Relaxed point defects in CaTiGeO5 (C2/c)

Each is one defect in a periodic cell, named by the atoms that it adds and removes. Nearby atoms may have rearranged, and its site needn't be the most stable one. Unless it was free, the lattice is the bulk crystal's, which may come from another functional.

One Ca vacancy (Ca9Ge10O50Ti10, charge -2), relaxed in r2SCAN:
79
Lattice="6.2123 4.4406 -6.5213 7.1282 4.4406 6.5455 10.0054 -4.4406 0.0182" pbc="T T T"
O 15.509 0.542 -4.872
Ge 12.193 1.616 -4.873
Ca 8.825 2.908 -4.914
O 4.38 2.592 -3.939
O 11.047 2.576 -3.929
O 9.623 4.904 -3.819
O 12.984 0.554 -3.712
Ti 14.835 0.078 -3.231
Ti 11.445 4.422 -3.24
O 9.956 -0.506 -2.782
O 6.652 3.935 -2.759
O 13.255 3.933 -2.676
O 8.509 1.852 -2.572
O 11.837 6.287 -2.577
O 15.222 1.766 -2.365
O 7.392 -0.585 -1.656
Ca 4.063 1.54 -1.671
Ge 10.71 -1.626 -1.637
O 14.05 -0.618 -1.607
Ca 10.676 1.536 -1.569
Ca 17.417 1.553 -1.592
Ge 7.385 2.813 -1.601
Ge 14.065 2.821 -1.581
Ge 20.715 2.836 -1.617
O 10.684 3.838 -1.625
O 17.409 3.863 -1.564
Ca 14.099 5.972 -1.629
O 9.564 -2.692 -0.853
O 6.214 1.858 -0.7
O 9.595 6.283 -0.688
O 12.916 1.854 -0.638
O 16.311 6.3 -0.636
O 11.504 -0.507 -0.536
O 4.803 -0.437 -0.535
O 8.145 3.923 -0.457
O 14.839 3.944 -0.456
O 21.5 3.895 -0.441
Ti 9.965 -4.372 0.026
Ti 6.726 -0.032 0.02
Ti 13.329 -0.021 -0.01
Ti 10.004 4.433 0.045
Ti 16.693 4.435 0.045
O 8.499 0.681 0.355
O 1.813 0.549 0.484
O 15.163 0.483 0.541
O 11.848 4.944 0.515
O 6.965 -1.875 0.554
O 18.519 4.879 0.619
O 13.733 -1.85 0.719
O 10.419 2.599 0.733
O 17.084 2.571 0.73
O 13.767 7.025 0.687
O 6 0.56 1.65
O 12.56 0.568 1.645
Ge 2.59 1.623 1.644
Ge 9.277 1.573 1.644
Ca 5.953 2.869 1.608
O 9.285 5.049 1.638
Ge 12.628 6.074 1.637
Ge 15.95 1.592 1.662
Ca 12.589 2.877 1.693
Ca 19.317 2.891 1.703
O 15.945 5.065 1.658
O 8.132 2.59 2.553
O 14.823 2.59 2.581
O 11.589 -1.879 2.746
O 16.723 0.477 2.787
O 13.388 4.943 2.77
O 10.055 0.666 2.925
Ti 11.828 -0.027 3.25
Ti 8.554 4.397 3.296
Ti 15.23 4.446 3.275
O 10.42 3.898 3.725
O 13.762 -0.455 3.798
O 18.983 1.843 3.966
O 12.349 1.857 3.987
Ca 14.496 1.544 4.923
Ge 11.208 2.834 4.904
O 7.9 3.812 4.908

One Ca vacancy (Ca9Ge10O50Ti10), loosely relaxed in r2SCAN:
79
Lattice="6.2123 4.4406 -6.5213 7.1282 4.4406 6.5455 10.0054 -4.4406 0.0182" pbc="T T T"
Ge 12.183 1.599 -4.88
Ca 8.826 2.891 -4.874
O 4.362 2.619 -4.03
O 11.055 2.572 -3.934
O 12.892 0.41 -3.777
O 15.195 1.657 -3.797
O 9.629 4.899 -3.804
Ti 11.458 4.444 -3.314
Ti 14.694 -0.105 -3.156
O 6.588 3.894 -2.854
O 9.915 -0.56 -2.756
O 13.283 3.893 -2.775
O 8.51 1.835 -2.595
O 11.88 6.291 -2.581
O 15.261 1.779 -2.317
Ca 14.278 5.882 -1.902
O 7.354 -0.602 -1.658
Ge 7.365 2.811 -1.666
Ge 10.714 -1.669 -1.633
O 14.06 -0.638 -1.59
Ca 4.075 1.494 -1.634
Ca 10.664 1.488 -1.604
Ca 17.504 1.545 -1.598
Ge 20.783 2.84 -1.593
Ge 13.979 2.865 -1.559
O 10.757 3.809 -1.644
O 17.368 3.846 -1.567
O 9.603 -2.767 -0.821
O 12.894 1.819 -0.67
O 6.236 1.86 -0.706
O 9.652 6.275 -0.692
O 11.519 -0.538 -0.552
O 8.184 3.941 -0.571
O 16.286 6.296 -0.637
O 4.788 -0.447 -0.5
O 14.811 3.958 -0.481
O 21.567 3.886 -0.363
Ti 10.061 4.379 -0.073
Ti 6.757 -0.051 0.01
Ti 13.27 -0.012 0.096
Ti 16.674 4.451 0.068
O 8.527 0.614 0.35
O 15.135 0.484 0.541
O 11.86 4.909 0.522
O 6.979 -1.888 0.573
O 1.691 0.541 0.616
O 18.488 4.911 0.564
O 13.705 -1.87 0.702
O 10.432 2.579 0.681
O 17.062 2.569 0.711
O 13.761 7.094 0.774
O 5.997 0.586 1.635
Ge 9.305 1.551 1.6
Ca 5.967 2.884 1.569
Ca 19.277 2.892 1.611
O 9.297 5.051 1.586
Ge 12.641 6.042 1.619
O 12.55 0.576 1.663
Ge 2.585 1.628 1.677
Ge 15.934 1.595 1.66
O 15.917 5.041 1.658
Ca 12.545 2.892 1.774
O 8.155 2.617 2.458
O 14.801 2.583 2.58
O 11.643 -1.852 2.795
O 16.758 0.487 2.768
O 13.362 4.961 2.81
O 10.047 0.722 2.961
Ti 8.63 4.443 3.12
Ti 11.834 -0.019 3.347
Ti 15.22 4.42 3.283
O 10.43 3.879 3.717
O 13.783 -0.431 3.874
O 12.355 1.844 4.026
O 18.996 1.807 3.966
Ge 11.207 2.828 4.929
O 7.93 3.715 4.851
Ca 14.508 1.545 4.961
Ti 7.232 4.346 6.301

One Ca vacancy (Ca9Ge10O50Ti10, charge +2, atomic moments summing to 1.7 μB), loosely relaxed in r2SCAN:
79
Lattice="6.2123 4.4406 -6.5213 7.1282 4.4406 6.5455 10.0054 -4.4406 0.0182" pbc="T T T"
Ge 12.15 1.606 -4.973
Ca 8.927 2.918 -4.916
O 13.084 0.443 -3.987
O 15.24 1.883 -3.95
O 11.121 2.584 -3.925
O 9.667 4.912 -3.789
Ti 11.527 4.488 -3.405
Ti 14.616 -0.334 -3.226
O 15.196 2.308 -2.794
O 6.501 4.055 -2.794
O 9.926 -0.561 -2.745
O 8.466 1.891 -2.652
O 13.276 4.038 -2.654
O 11.891 6.34 -2.661
O 14.011 -0.654 -1.661
O 7.33 -0.618 -1.691
Ge 7.298 2.826 -1.732
Ge 10.74 -1.67 -1.63
Ca 10.613 1.463 -1.602
Ca 17.446 1.584 -1.553
O 17.226 3.847 -1.596
Ge 10.813 7.271 -1.637
Ca 3.974 1.454 -1.453
O 11.069 3.776 -1.538
Ge 12.97 3.633 -0.95
O 9.642 -2.777 -0.813
O 6.213 1.876 -0.739
O 8.233 3.933 -0.672
O 9.687 6.24 -0.725
O 11.552 -0.513 -0.58
O 12.861 1.91 -0.569
O 16.247 6.314 -0.621
O 4.799 -0.479 -0.397
O 21.628 3.855 -0.395
O 14.641 4.113 -0.41
Ti 9.954 4.371 -0.095
Ti 6.811 -0.064 -0.041
Ti 16.477 4.446 0.034
Ti 13.247 0.122 0.115
O 8.589 0.631 0.23
O 12.106 4.787 0.381
O 15.151 0.478 0.481
O 1.787 0.571 0.541
O 18.421 4.916 0.529
O 7.028 -1.876 0.562
O 10.451 2.62 0.642
O 13.717 -1.807 0.731
O 17.015 2.59 0.658
O 13.806 7.193 0.884
Ge 9.328 1.558 1.511
Ca 19.236 2.902 1.526
O 6.118 0.607 1.623
Ge 15.911 1.599 1.617
Ca 5.962 2.908 1.556
O 9.503 5.042 1.575
Ge 12.764 5.98 1.571
O 12.584 0.573 1.713
Ge 2.619 1.647 1.681
O 15.961 5.067 1.698
Ca 12.418 2.846 2.064
O 8.201 2.667 2.347
O 11.499 6.897 2.461
O 14.801 2.565 2.584
O 16.842 0.513 2.67
O 11.613 -1.887 2.801
O 13.386 4.912 2.8
O 10.085 0.743 2.87
Ti 8.665 4.454 3.103
Ti 15.253 4.403 3.256
Ti 11.845 -0.059 3.387
O 10.476 3.846 3.751
O 13.737 -0.449 3.908
O 19.006 1.807 3.935
O 12.354 1.787 4.13
Ca 8.291 1.452 4.382
O 7.973 3.704 4.791
Ca 14.543 1.523 4.97
Ge 11.229 2.817 5.008
Ti 7.297 4.338 6.262

One Ca vacancy (Ca9Ge10O50Ti10, charge -1, atomic moments summing to 0.8 μB), loosely relaxed in r2SCAN:
79
Lattice="6.2123 4.4406 -6.5213 7.1282 4.4406 6.5455 10.0054 -4.4406 0.0182" pbc="T T T"
O 15.541 0.565 -4.859
Ge 12.202 1.637 -4.901
Ca 8.837 2.908 -4.907
O 4.391 2.574 -3.912
O 11.078 2.567 -3.91
O 13.083 0.536 -3.84
O 9.639 4.898 -3.819
Ti 11.471 4.436 -3.266
Ti 14.783 0.019 -3.095
O 9.954 -0.486 -2.758
O 6.642 3.967 -2.776
O 13.254 3.928 -2.653
O 8.497 1.869 -2.59
O 11.846 6.295 -2.559
O 15.197 1.738 -2.331
O 7.378 -0.573 -1.66
Ca 14.141 5.943 -1.675
Ge 10.71 -1.63 -1.642
O 14.025 -0.644 -1.584
Ca 4.049 1.516 -1.649
Ca 17.407 1.562 -1.569
Ge 7.376 2.826 -1.618
Ge 14.051 2.812 -1.553
Ge 20.722 2.844 -1.604
O 10.676 3.831 -1.628
O 17.391 3.862 -1.551
Ca 10.632 1.528 -1.526
O 9.571 -2.724 -0.878
O 6.209 1.866 -0.713
O 9.602 6.289 -0.68
O 12.891 1.842 -0.63
O 16.299 6.295 -0.634
O 4.797 -0.451 -0.504
O 11.504 -0.527 -0.523
O 8.143 3.931 -0.472
O 14.831 3.931 -0.429
O 21.501 3.907 -0.399
Ti 6.743 -0.023 0.003
Ti 10.031 4.419 -0.012
Ti 13.283 -0.004 0.073
Ti 16.681 4.439 0.068
O 8.514 0.686 0.336
O 6.992 -1.856 0.547
O 15.143 0.49 0.55
O 11.828 4.955 0.527
O 1.748 0.545 0.559
O 18.515 4.902 0.603
O 13.711 -1.852 0.736
O 10.422 2.607 0.741
O 17.089 2.577 0.742
O 13.77 7.015 0.674
Ge 9.28 1.57 1.639
Ca 5.949 2.876 1.608
O 9.273 5.059 1.627
Ge 12.634 6.08 1.638
O 6.016 0.571 1.657
O 12.553 0.575 1.669
Ge 2.579 1.628 1.68
Ge 15.95 1.594 1.668
Ca 12.59 2.891 1.702
Ca 19.349 2.904 1.656
O 15.959 5.072 1.669
O 8.138 2.602 2.533
O 14.829 2.591 2.596
O 11.58 -1.874 2.774
O 16.728 0.47 2.785
O 13.399 4.932 2.75
O 10.04 0.662 2.93
Ti 8.591 4.428 3.198
Ti 11.804 -0.028 3.303
Ti 15.229 4.45 3.269
O 10.411 3.907 3.748
O 13.756 -0.444 3.827
O 18.982 1.841 3.959
O 12.334 1.856 3.993
Ca 14.489 1.561 4.917
Ge 11.202 2.833 4.92
O 7.9 3.781 4.887
Ti 7.144 4.438 6.395

One Ca vacancy (Ca9Ge10O50Ti10, charge +1, atomic moments summing to 0.9 μB), loosely relaxed in r2SCAN:
79
Lattice="6.2123 4.4406 -6.5213 7.1282 4.4406 6.5455 10.0054 -4.4406 0.0182" pbc="T T T"
Ge 12.201 1.647 -4.919
Ca 8.846 2.898 -4.889
O 4.38 2.56 -4.004
O 13.135 0.538 -3.886
O 11.073 2.564 -3.931
O 15.22 1.847 -3.752
O 9.621 4.92 -3.795
Ti 11.445 4.456 -3.317
Ti 14.728 -0.224 -3.129
O 9.935 -0.543 -2.757
O 13.287 3.916 -2.782
O 6.597 3.951 -2.824
O 8.491 1.85 -2.614
O 11.881 6.286 -2.586
O 15.174 1.789 -2.368
Ca 14.281 5.901 -1.909
O 7.361 -0.603 -1.672
Ge 7.371 2.812 -1.653
Ge 10.712 -1.672 -1.636
O 14.061 -0.683 -1.61
Ca 4.031 1.443 -1.588
Ca 10.616 1.489 -1.561
Ge 20.779 2.826 -1.598
O 10.755 3.804 -1.649
O 17.338 3.823 -1.564
Ca 17.514 1.538 -1.545
Ge 13.904 2.928 -1.509
O 9.602 -2.758 -0.808
O 12.874 1.8 -0.686
O 6.219 1.861 -0.725
O 9.656 6.269 -0.679
O 11.535 -0.548 -0.557
O 8.186 3.927 -0.55
O 16.288 6.283 -0.634
O 4.797 -0.477 -0.484
O 21.559 3.892 -0.387
O 14.802 3.963 -0.447
Ti 10.075 4.374 -0.066
Ti 6.763 -0.04 -0.003
Ti 13.255 -0.009 0.131
Ti 16.677 4.454 0.095
O 8.539 0.63 0.32
O 7.017 -1.873 0.538
O 15.132 0.502 0.503
O 11.877 4.901 0.498
O 1.701 0.54 0.601
O 18.503 4.899 0.6
O 13.695 -1.856 0.73
O 10.44 2.582 0.698
O 17.074 2.572 0.718
O 13.758 7.116 0.794
O 6.006 0.578 1.628
Ge 9.299 1.55 1.596
Ge 15.936 1.592 1.648
Ca 5.961 2.881 1.574
Ca 19.302 2.89 1.608
O 9.315 5.053 1.589
Ge 12.667 6.012 1.603
Ge 12.564 -2.807 1.701
O 12.548 0.567 1.672
O 15.925 5.049 1.659
Ca 12.533 2.887 1.811
O 8.157 2.617 2.457
O 14.807 2.573 2.581
O 11.531 -1.884 2.769
O 16.746 0.475 2.755
O 13.375 4.937 2.798
O 10.03 0.69 2.945
Ti 8.622 4.444 3.11
Ti 15.226 4.411 3.282
Ti 11.797 -0.037 3.363
O 10.425 3.865 3.729
O 13.737 -0.485 3.854
O 12.339 1.811 4.031
O 18.993 1.812 3.955
O 7.929 3.725 4.845
Ca 14.518 1.535 4.924
Ge 11.208 2.815 4.936
Ti 7.227 4.35 6.292

One Ca vacancy (Ca9Ge10O50Ti10, charge +4), loosely relaxed in r2SCAN:
79
Lattice="6.2123 4.4406 -6.5213 7.1282 4.4406 6.5455 10.0054 -4.4406 0.0182" pbc="T T T"
Ge 12.244 1.673 -4.872
Ca 8.885 2.948 -4.946
O 15.635 1.031 -4.695
O 15.988 2.253 -4.418
O 13.117 0.505 -3.891
O 11.131 2.619 -3.891
O 9.741 4.958 -3.825
O 17.707 2.435 -3.744
Ti 14.71 -0.266 -3.268
Ti 11.551 4.519 -3.325
O 9.866 -0.529 -2.9
O 8.419 1.805 -2.818
O 6.58 4.023 -2.777
O 11.871 6.336 -2.619
O 13.387 4.082 -2.432
Ge 7.331 2.753 -1.771
Ge 10.718 -1.602 -1.732
O 7.374 -0.668 -1.688
O 14.106 -0.527 -1.644
Ca 4.005 1.521 -1.562
Ca 10.504 1.479 -1.607
O 17.1 3.769 -1.615
Ge 10.773 7.246 -1.59
Ca 17.396 1.502 -1.484
O 11.063 3.77 -1.509
O 9.651 -2.705 -0.873
Ge 12.816 3.682 -0.835
O 11.575 -0.422 -0.731
O 6.25 1.843 -0.736
O 8.284 3.826 -0.699
O 9.662 6.217 -0.668
O 16.372 6.304 -0.52
O 4.848 -0.398 -0.428
O 21.563 3.906 -0.407
O 12.935 2.015 -0.336
O 14.735 4.246 -0.055
Ti 6.794 -0.032 0.012
Ti 13.281 0.137 0.04
Ti 9.913 4.37 -0.007
Ti 16.796 4.413 0.011
O 8.593 0.665 0.19
O 7.02 -1.873 0.526
O 1.849 0.538 0.505
O 15.178 0.479 0.493
O 12.086 4.801 0.466
O 13.699 -1.774 0.692
O 10.435 2.617 0.68
O 18.438 4.929 0.702
O 17.043 2.6 0.751
O 13.759 7.21 0.903
O 15.241 4.824 1.23
Ge 9.285 1.56 1.527
Ge 2.642 1.637 1.627
Ca 5.949 2.899 1.571
O 9.426 5.015 1.616
O 12.507 0.464 1.713
O 6.243 0.556 1.704
Ge 15.896 1.593 1.653
Ca 19.283 2.875 1.652
Ge 12.765 6 1.658
Ca 12.36 2.801 2.066
O 8.169 2.652 2.399
O 11.49 6.934 2.514
O 14.72 2.497 2.604
O 16.775 0.5 2.736
O 10.066 0.742 2.879
O 13.235 4.899 2.941
Ti 8.585 4.438 3.187
Ti 11.818 0.008 3.343
Ti 15.101 4.298 3.297
O 10.415 3.809 3.787
O 13.601 -0.568 3.925
O 18.994 1.844 3.889
O 12.323 1.752 4.165
Ca 8.347 1.522 4.497
O 7.927 3.758 4.869
Ca 14.552 1.465 4.956
Ge 11.25 2.867 5.039
Ti 7.231 4.442 6.35

One Ca vacancy (Ca9Ge10O50Ti10, charge +3, atomic moments summing to 0.8 μB), loosely relaxed in r2SCAN:
79
Lattice="6.2123 4.4406 -6.5213 7.1282 4.4406 6.5455 10.0054 -4.4406 0.0182" pbc="T T T"
Ge 12.212 1.649 -4.919
Ca 8.899 2.909 -4.936
O 13.121 0.457 -3.974
O 15.315 1.887 -3.983
O 11.132 2.587 -3.901
O 9.703 4.909 -3.827
Ti 11.527 4.516 -3.383
Ti 14.655 -0.32 -3.223
O 9.909 -0.542 -2.817
O 15.156 2.259 -2.817
O 6.537 4.041 -2.815
O 8.465 1.857 -2.711
O 11.87 6.349 -2.667
O 13.324 4.068 -2.581
Ge 7.319 2.803 -1.758
Ge 10.734 -1.647 -1.68
O 7.334 -0.638 -1.697
O 14.05 -0.631 -1.657
Ca 10.594 1.473 -1.608
Ge 20.807 2.832 -1.605
O 17.134 3.832 -1.617
Ca 3.996 1.467 -1.518
Ca 17.437 1.57 -1.544
O 11.068 3.793 -1.538
Ge 12.896 3.653 -0.913
O 9.655 -2.757 -0.841
O 11.562 -0.481 -0.65
O 6.236 1.871 -0.746
O 8.246 3.909 -0.696
O 9.686 6.239 -0.704
O 16.32 6.316 -0.582
O 12.871 1.935 -0.521
O 4.822 -0.438 -0.415
O 21.613 3.879 -0.4
O 14.657 4.13 -0.381
Ti 9.934 4.374 -0.076
Ti 6.804 -0.042 -0.032
Ti 16.686 4.452 0.048
Ti 13.255 0.122 0.091
O 8.593 0.639 0.201
O 12.116 4.777 0.422
O 7.029 -1.876 0.536
O 15.155 0.489 0.474
O 1.761 0.56 0.569
O 10.444 2.621 0.633
O 18.414 4.925 0.644
O 13.707 -1.806 0.702
O 17.047 2.59 0.689
O 13.781 7.191 0.878
Ge 9.318 1.557 1.499
Ca 5.959 2.906 1.543
O 15.632 4.984 1.522
O 6.175 0.584 1.648
Ge 15.909 1.603 1.62
Ca 19.274 2.876 1.591
O 9.49 5.028 1.582
Ge 12.774 5.979 1.614
O 12.569 0.537 1.71
Ge 2.623 1.649 1.668
Ca 12.386 2.825 2.073
O 8.193 2.66 2.347
O 11.501 6.908 2.483
O 14.777 2.54 2.589
O 16.823 0.506 2.676
O 11.632 -1.9 2.817
O 10.095 0.749 2.85
O 13.311 4.911 2.888
Ti 8.638 4.44 3.112
Ti 15.199 4.364 3.28
Ti 11.845 -0.062 3.356
O 10.458 3.833 3.753
O 13.697 -0.454 3.942
O 19.001 1.821 3.9
O 12.356 1.774 4.143
Ca 8.359 1.471 4.402
O 7.97 3.707 4.802
Ca 14.561 1.509 4.948
Ge 11.254 2.841 5.007
Ti 7.283 4.356 6.266
